RaMgPH (P3m1)

RaMgPH was built from RaMgAsH (P3m1; itself a constructed crystal) by replacing As by P.

Method
r2SCAN: meta-GGA DFT (VASP), gave the structure
HSE06: hybrid DFT (VASP), relaxed for itself
PBEsol: plane-wave DFT (VASP), relaxed for itself
PET-MAD-S 1.6: machine-learned potential, relaxed for itself

Computing times, on virtual CPUs of a shared Intel Xeon server
Method | k-points | One run
r2SCAN (VASP) | 7×7×6 | 95 s on 1 CPU
PBEsol (VASP) | 7×7×6 | 31 s on 1 CPU
SCAN+rVV10 (VASP) | 7×7×6 | 2.3 min on 1 CPU
r2SCAN+SOC (VASP) | 7×7×6 | 12 min on 1 CPU
DD-RSH-CAM (VASP) | 4×4×3 | 1.8 min on 1 CPU
HSE06 (VASP) | 4×4×3 | 2.2 min on 1 CPU
PET-MAD-S 1.6 | n/a | under 1 s on 1 CPU
One run is the wall time to compute the 4-atom cell from scratch, at fixed geometry with those k-points, plus any analysis of its bands, orbitals and charges, which differs between methods. One run of DD-RSH-CAM (VASP) leaves out the run for its permittivity. Semilocal runs correct the energies, forces and stresses of HSE06 (VASP) for a coarse k-mesh, and a single run's time leaves them out.

Spin-orbit coupling is left out of the properties listed below, though the crystal holds Ra. The formation energy's elemental references include orthorhombic P. The HSE06 k-mesh is coarse, which can put its gap about 0.05 eV off.

Structure
data_RaMgPH
_symmetry_space_group_name_H-M 'P3m1'
_symmetry_Int_Tables_number 156
_cell_length_a 4.463
_cell_length_b 4.463
_cell_length_c 5.302
_cell_angle_alpha 90
_cell_angle_beta 90
_cell_angle_gamma 120
loop_
_atom_site_label
_atom_site_fract_x
_atom_site_fract_y
_atom_site_fract_z
H1 0.3333 0.6667 0.1068
Mg1 0.3333 0.6667 0.4656
P1 0.6667 0.3333 0.5427
Ra1 0 0 0.9951

Ra has 3 H at 2.64 Å; Mg has 1 H at 1.90 and 3 P at 2.61 Å.

Properties
Property | r2SCAN | HSE06 | PBEsol | PET-MAD-S 1.6
Band gap (eV) | 2.37 | 2.68 | 1.81 | n/a
Formation energy (eV/atom) | −0.870 | −0.798 | −0.737 | −0.818
Volume per atom (Å³) | 22.86 | 22.57 | 21.85 | 23.56
Bulk modulus (GPa) | 43 | n/a | 43 | 42
Harmonic-mean electron mass (m_e) | 0.383 | 0.344 | 0.315 | n/a
Harmonic-mean hole mass (m_e) | 0.85 | 0.76 | 0.67 | n/a
Shear modulus (GPa) | 28 | n/a | 27 | 19
Debye temperature from elasticity (K) | 271 | n/a | 266 | 225

In r2SCAN the gap is indirect; the valence edge is mainly P p and H s.

Stability
At 0 K, PBEsol finds no imaginary vibration at the zone centre.